Relaxed structures from a DFT study of interstitial F in amorphous InGaZnO4 (cooled at 270 K/ps)

They can include metastable forms and reference structures, such as a clean host or a free molecule. Learned potentials proposed many of the starting structures, and made any amorphous part.

A periodic cell (1 F, 24 Ga, 24 In, 96 O and 24 Zn atoms, charge -1), relaxed in r2SCAN:
169
Lattice="12.9558 0 0 0 12.9558 0 0 0 12.9558" pbc="T T T"
O 4.491 4.413 0.111
Ga 10.12 5.118 0.417
O 9.403 6.792 0.382
Zn 4.556 11.824 0.402
O 10.554 1.388 0.645
Zn 4.429 2.138 0.668
Zn 7.522 3.478 0.75
Ga 5.211 5.999 0.918
Ga 1.951 10.774 0.876
O 6.036 10.587 1.008
O 7.868 12.808 1.121
Zn 12.292 0.082 1.247
O 11.7 4.573 1.22
O 2.506 1.464 1.284
O 3.699 7.032 1.29
O 9.287 3.792 1.362
In 0.443 5.777 1.41
O 9.771 9.684 1.417
O 1.745 4.159 1.463
O 12.272 7.749 1.467
O 0.409 11.375 1.55
O 4.896 0.297 1.642
O 6.135 2.585 1.799
Ga 10.889 2.856 1.85
Zn 9.957 7.796 1.863
In 11.783 10.16 2.037
Zn 9.063 11.467 2.008
O 12.561 1.855 2.09
O 3.299 10.439 2.06
Ga 6.582 0.77 2.176
Ga 1.289 2.538 2.208
O 6.155 5.399 2.382
O 10.862 12.085 2.439
Zn 3.764 8.503 2.517
Zn 3.326 0.545 2.891
Ga 6.112 10.312 2.888
O 5.689 8.556 2.964
Ga 5.765 3.772 3.241
O 7.845 10.759 3.348
O 1.095 6.248 3.356
O 10.403 6.99 3.471
O 10.361 2.404 3.583
Zn 10.92 0.562 3.681
O 4.006 3.957 3.676
Zn 6.208 6.87 3.732
In 12.437 7.434 3.837
O 7.188 0.588 3.885
Zn 2.826 5.536 3.912
O 12.495 9.498 3.851
O 1.611 2.197 4.011
O 5.026 11.361 4.001
O 2.141 12.328 3.952
Ga 3.192 10.835 4.09
O 4.423 1.485 4.261
O 3.001 9.016 4.277
O 7.187 3.368 4.388
O 4.461 6.532 4.703
Ga 3.156 2.753 4.935
O 7.646 6.562 4.915
Ga 8.688 11.106 4.901
Ga 8.164 1.772 4.989
O 9.483 12.836 5.026
In 5.515 0.078 5.242
Zn 11.248 3.01 5.193
In 9.441 7.573 5.243
O 9.813 9.658 5.302
In 1.143 0.498 5.411
O 12 0.914 5.448
Ga 3.998 8.156 5.543
In 8.191 4.669 5.646
O 2.486 4.451 5.68
Zn 12.017 9.646 5.707
O 11.64 7.572 5.833
O 9.416 2.788 6.033
F 3.192 11.087 6.134
O 12.258 4.292 6.162
O 5.356 9.168 6.3
O 6.991 1.356 6.446
O 2.707 1.487 6.374
O 9.8 5.761 6.449
Ga 10.721 12.903 6.436
Zn 4.119 5.58 6.461
O 7.871 11.053 6.525
Ga 1.052 4.511 6.843
O 3.05 7.206 6.792
Ga 11.622 6.028 6.897
O 11.292 11.228 6.851
O 0.583 9.453 6.983
O 5.374 12.385 7.206
O 8.409 8.137 7.327
O 7.41 4.515 7.542
Ga 6.58 8.356 7.451
In 9.513 9.992 7.52
O 0.872 12.64 7.545
O 4.832 4.269 7.639
O 0.415 6.129 7.554
In 4.572 10.589 7.789
In 7.453 12.613 7.805
O 9.687 0.54 7.877
Zn 10.198 2.471 7.938
O 5.553 6.906 7.929
In 1.528 7.924 7.922
In 6.264 2.616 8.009
In 2.89 0.578 8.227
Zn 8.813 6.173 8.173
O 1.746 3.571 8.252
In 12.789 10.706 8.399
O 12.063 2.171 8.679
O 11.096 9.379 8.744
Ga 6.247 5.373 8.819
O 10.715 6.419 8.801
O 3.244 9.341 8.796
Ga 12.894 0.583 8.896
O 4.345 1.955 8.964
O 6.171 9.42 8.957
O 9.639 3.819 9.136
O 8.608 11.161 9.122
O 7.022 0.965 9.347
In 3.548 3.967 9.255
O 3.834 12.049 9.466
In 4.302 7.669 9.6
O 7.644 6.317 9.706
O 2.161 7.105 9.747
O 11.791 12.245 9.666
O 1.502 1.028 9.862
O 6.464 3.638 9.885
Ga 10.894 7.978 9.853
In 9.751 12.721 9.946
In 0.657 3.09 9.981
Ga 10.839 4.938 9.962
O 4.752 5.636 10.104
Zn 7.718 9.675 10.093
O 12.603 4.854 10.24
O 0.878 10.51 10.203
In 5.199 0.657 10.468
Ga 0.959 6.089 10.678
In 2.889 10.464 10.662
In 8.393 3.301 10.799
O 2.224 4.438 10.828
O 12.41 7.468 10.751
O 9.341 8.324 10.819
O 10.015 1.559 10.999
Zn 12.563 11.361 11.4
Zn 5.582 4.47 11.475
O 9.923 4.844 11.539
O 4.191 8.836 11.471
In 8.044 6.667 11.725
O 3.897 1.684 11.817
O 5.775 12.154 11.792
O 9.007 12.115 11.906
Zn 11.75 1.688 11.981
O 0.491 2.577 12
O 7.585 9.798 12.016
In 1.895 0.913 12.128
O 7.35 4.712 12.225
O 12.877 0.033 12.319
O 7.646 2.015 12.307
Zn 9.638 9.606 12.363
O 11.566 10.043 12.405
O 1.309 6.493 12.519
In 12.847 8.398 12.501
O 2.785 11.813 12.458
Zn 2.945 7.773 12.635
Ga 7.282 11.56 12.613
Ga 9.042 0.898 12.672
Zn 2.552 4.281 12.691
Zn 5.846 9.005 12.737
O 1.729 9.299 12.744
O 6.211 7.136 12.77

A periodic cell (1 F, 24 Ga, 24 In, 96 O and 24 Zn atoms, charge -1), relaxed in HSE06:
169
Lattice="12.9558 0 0 0 12.9558 0 0 0 12.9558" pbc="T T T"
O 4.493 4.444 0.109
Ga 10.116 5.105 0.409
O 9.409 6.779 0.376
Zn 4.55 11.84 0.402
O 10.558 1.381 0.636
Zn 4.422 2.112 0.665
Zn 7.533 3.475 0.747
Ga 5.222 6.021 0.911
Ga 1.94 10.748 0.86
O 6.024 10.593 1.009
O 7.864 12.814 1.123
Zn 12.288 0.07 1.237
O 11.699 4.578 1.21
O 2.509 1.455 1.275
O 3.723 7.064 1.277
O 9.3 3.78 1.357
In 0.43 5.772 1.405
O 9.87 9.714 1.412
O 1.735 4.162 1.462
O 12.272 7.745 1.464
O 0.359 11.308 1.483
O 4.9 0.302 1.654
O 6.139 2.59 1.803
Ga 10.912 2.853 1.833
Zn 10.037 7.797 1.816
O 12.578 1.851 2.046
Zn 9.08 11.481 2.003
O 3.266 10.435 2.067
Ga 6.585 0.777 2.183
Ga 1.295 2.535 2.188
In 11.787 10.186 2.202
O 6.138 5.412 2.383
Zn 3.781 8.515 2.527
O 10.877 12.101 2.471
Zn 3.308 0.538 2.899
Ga 6.124 10.317 2.884
O 5.705 8.566 2.978
Ga 5.761 3.788 3.232
O 1.081 6.238 3.344
O 7.859 10.767 3.344
O 10.425 7.028 3.466
O 10.412 2.433 3.569
Zn 10.899 0.586 3.708
O 4.011 3.94 3.697
Zn 6.211 6.874 3.742
O 7.184 0.615 3.897
Zn 2.817 5.516 3.905
In 12.445 7.405 3.862
O 12.56 9.462 3.919
O 1.615 2.172 3.988
O 5.024 11.358 3.99
O 2.12 12.306 3.959
Ga 3.19 10.827 4.094
O 4.401 1.454 4.283
O 3.019 9.011 4.292
O 7.163 3.406 4.405
O 4.454 6.524 4.709
Ga 3.14 2.732 4.931
O 7.669 6.557 4.904
Ga 8.704 11.084 4.905
Ga 8.097 1.821 5.016
O 9.504 12.795 5.021
In 5.513 0.061 5.235
Zn 11.237 3.023 5.197
In 9.451 7.561 5.233
O 9.816 9.631 5.308
In 1.136 0.485 5.409
O 12.004 0.898 5.465
Ga 4.004 8.143 5.557
O 2.457 4.434 5.669
In 8.177 4.686 5.68
O 11.643 7.547 5.838
Zn 12.03 9.601 5.763
O 9.393 2.797 6.015
F 3.2 11.085 6.133
O 12.24 4.299 6.183
O 5.355 9.154 6.311
O 2.673 1.489 6.377
Zn 4.079 5.545 6.44
Ga 10.72 12.878 6.435
O 6.96 1.365 6.461
O 9.786 5.778 6.471
O 7.908 11.055 6.534
Ga 1.035 4.505 6.846
O 3.067 7.196 6.814
Ga 11.612 6.027 6.924
O 11.294 11.208 6.862
O 0.593 9.434 7.029
O 5.404 12.349 7.175
O 8.402 8.15 7.343
O 7.376 4.493 7.545
O 0.416 6.13 7.545
Ga 6.578 8.386 7.483
In 9.522 9.986 7.529
O 0.873 12.636 7.535
O 4.816 4.286 7.654
In 4.582 10.585 7.786
In 7.456 12.609 7.798
O 9.693 0.537 7.868
In 1.535 7.901 7.923
Zn 10.199 2.461 7.952
In 6.241 2.617 8.023
O 5.572 6.945 8.005
In 2.87 0.59 8.225
Zn 8.818 6.247 8.192
O 1.743 3.581 8.251
In 12.789 10.703 8.41
O 12.076 2.174 8.67
O 11.102 9.36 8.741
Ga 6.241 5.37 8.826
O 10.723 6.43 8.821
O 3.274 9.335 8.801
Ga 12.901 0.589 8.874
O 6.204 9.504 8.938
O 4.323 1.961 8.958
O 9.642 3.808 9.148
O 8.639 11.178 9.117
O 6.973 0.948 9.32
In 3.537 3.966 9.255
O 3.832 12.06 9.439
In 4.264 7.645 9.612
O 11.802 12.255 9.639
O 7.658 6.263 9.727
O 1.5 1.034 9.845
O 2.133 7.114 9.76
O 6.454 3.63 9.891
Ga 10.897 7.995 9.893
In 9.774 12.716 9.938
In 0.658 3.094 9.972
Ga 10.836 4.938 9.963
O 4.735 5.625 10.107
Zn 7.732 9.71 10.098
O 12.6 4.847 10.221
O 0.918 10.548 10.177
In 5.177 0.641 10.445
In 2.909 10.472 10.638
Ga 0.938 6.087 10.694
In 8.383 3.34 10.794
O 2.219 4.435 10.817
O 12.386 7.432 10.806
O 9.305 8.311 10.805
O 10.033 1.539 10.982
Zn 12.58 11.372 11.372
Zn 5.588 4.486 11.478
O 9.93 4.825 11.539
O 4.179 8.837 11.46
In 8.047 6.672 11.729
O 3.897 1.649 11.813
O 5.766 12.171 11.792
O 8.99 12.135 11.896
Zn 11.76 1.668 11.974
O 0.495 2.56 11.969
O 7.591 9.833 12.025
In 1.896 0.917 12.116
O 7.353 4.724 12.232
O 11.513 9.995 12.156
O 12.901 0.024 12.318
O 7.678 2.039 12.29
Zn 9.623 9.648 12.34
O 1.328 6.447 12.53
In 12.8 8.431 12.519
O 2.78 11.789 12.453
Ga 9.06 0.914 12.64
Zn 2.921 7.773 12.633
Ga 7.27 11.591 12.614
Zn 2.559 4.356 12.692
Zn 5.847 9.018 12.72
O 1.693 9.273 12.746
O 6.229 7.152 12.765

A periodic cell (24 Ga, 24 In, 96 O and 24 Zn atoms), relaxed in r2SCAN:
168
Lattice="12.9558 0 0 0 12.9558 0 0 0 12.9558" pbc="T T T"
O 4.512 4.401 0.125
Ga 10.13 5.144 0.415
O 9.421 6.824 0.369
Zn 4.597 11.875 0.377
O 10.572 1.407 0.643
Zn 4.444 2.168 0.67
Zn 7.537 3.48 0.754
Ga 1.947 10.791 0.826
Ga 5.237 5.984 0.933
O 6.038 10.593 0.994
O 7.892 12.818 1.125
O 11.71 4.598 1.214
Zn 12.322 0.102 1.254
O 2.519 1.491 1.252
O 3.701 6.992 1.323
O 9.298 3.818 1.36
In 0.442 5.808 1.408
O 9.789 9.712 1.419
O 1.757 4.202 1.458
O 12.271 7.782 1.468
O 0.472 11.413 1.619
O 4.884 0.303 1.677
O 6.155 2.581 1.805
Ga 10.896 2.879 1.844
Zn 9.94 7.827 1.865
In 11.811 10.186 2.01
O 3.285 10.339 1.996
Zn 9.09 11.487 2.028
O 12.567 1.887 2.073
Ga 1.288 2.572 2.148
Ga 6.588 0.762 2.173
O 6.17 5.379 2.403
O 10.887 12.111 2.44
Zn 3.779 8.401 2.61
Zn 3.312 0.674 2.922
Ga 6.147 10.289 2.856
O 5.706 8.542 2.966
Ga 5.75 3.747 3.257
O 1.083 6.309 3.347
O 7.857 10.763 3.345
O 10.367 7.02 3.476
O 10.362 2.427 3.578
Zn 10.891 0.585 3.674
O 3.998 4.023 3.68
Zn 6.206 6.85 3.742
In 12.4 7.458 3.83
O 12.471 9.521 3.844
Ga 3.231 10.831 3.821
O 7.177 0.564 3.891
O 1.669 2.168 3.927
Zn 2.81 5.587 3.871
O 5.046 11.329 3.967
O 2.3 12.35 4.1
O 4.461 1.586 4.267
O 7.15 3.346 4.437
O 3.038 9.096 4.365
O 4.435 6.603 4.706
Ga 3.142 2.817 4.928
Ga 8.598 11.149 4.938
Ga 8.117 1.752 5.016
O 7.621 6.572 4.954
O 9.459 12.847 5.071
In 5.457 0.069 5.2
Zn 11.202 3.048 5.189
In 9.411 7.603 5.249
O 9.723 9.71 5.347
In 1.14 0.577 5.403
O 12.003 0.932 5.425
O 2.432 4.516 5.635
In 8.18 4.672 5.649
Ga 4.035 8.204 5.622
Zn 12.074 9.673 5.703
O 11.603 7.631 5.839
O 9.373 2.765 6.05
O 12.219 4.305 6.178
O 2.598 1.674 6.383
Zn 4.064 5.562 6.416
O 9.786 5.774 6.439
O 5.358 9.247 6.388
Ga 10.77 12.902 6.418
O 6.906 1.252 6.461
O 7.706 11.122 6.545
Ga 1.023 4.538 6.826
O 11.335 11.229 6.836
Ga 11.599 6.066 6.892
O 3.122 7.227 6.879
O 0.685 9.502 6.936
O 4.552 12.373 6.939
O 8.438 8.153 7.349
O 0.402 6.178 7.495
Ga 6.619 8.408 7.495
In 9.561 9.984 7.508
O 0.971 12.609 7.49
O 4.831 4.316 7.624
O 7.406 4.504 7.55
In 7.705 12.704 7.822
O 9.768 0.552 7.89
Zn 10.277 2.493 7.942
In 1.522 7.929 7.905
In 6.242 2.634 7.992
O 5.609 6.981 8.03
In 4.757 10.639 8.012
In 3.028 0.527 8.104
Zn 8.826 6.165 8.176
O 1.74 3.68 8.26
In 12.85 10.704 8.383
O 12.134 2.144 8.632
O 11.171 9.362 8.705
Ga 0.069 0.585 8.844
Ga 6.258 5.384 8.831
O 10.73 6.428 8.788
O 3.313 9.365 8.816
O 4.363 1.968 8.939
O 6.341 9.567 8.959
O 9.676 3.823 9.133
O 8.767 11.188 9.105
In 3.551 3.965 9.244
O 6.973 0.939 9.285
In 4.234 7.611 9.609
O 3.939 12.039 9.564
O 11.914 12.256 9.639
O 7.69 6.276 9.727
O 2.125 7.127 9.741
O 1.609 1.042 9.807
Ga 10.921 7.986 9.837
O 6.477 3.623 9.885
In 0.683 3.088 9.961
Ga 10.857 4.958 9.966
In 9.909 12.709 9.994
O 4.756 5.605 10.112
Zn 7.871 9.711 10.119
O 12.617 4.846 10.233
O 0.921 10.482 10.191
In 5.209 0.683 10.485
Ga 0.967 6.077 10.69
In 2.922 10.442 10.69
In 8.413 3.343 10.797
O 2.236 4.46 10.834
O 12.397 7.444 10.769
O 9.377 8.368 10.802
O 10.069 1.567 10.994
Zn 12.642 11.36 11.394
Zn 5.59 4.435 11.479
O 9.929 4.87 11.536
O 4.211 8.802 11.478
In 8.046 6.675 11.737
O 3.93 1.717 11.815
O 5.84 12.215 11.82
O 9.061 12.12 11.911
Zn 11.788 1.697 11.998
O 0.527 2.572 11.976
O 7.624 9.81 12.033
In 1.935 0.926 12.09
O 7.351 4.718 12.234
O 12.922 0.027 12.329
O 7.681 2.03 12.286
Zn 9.683 9.623 12.379
O 11.619 10.077 12.437
O 1.321 6.518 12.524
In 12.861 8.395 12.494
O 2.82 11.828 12.455
Ga 7.325 11.568 12.624
Ga 9.07 0.914 12.661
Zn 2.576 4.31 12.692
Zn 2.966 7.785 12.683
Zn 5.867 9.01 12.725
O 1.742 9.317 12.701
O 6.225 7.141 12.797
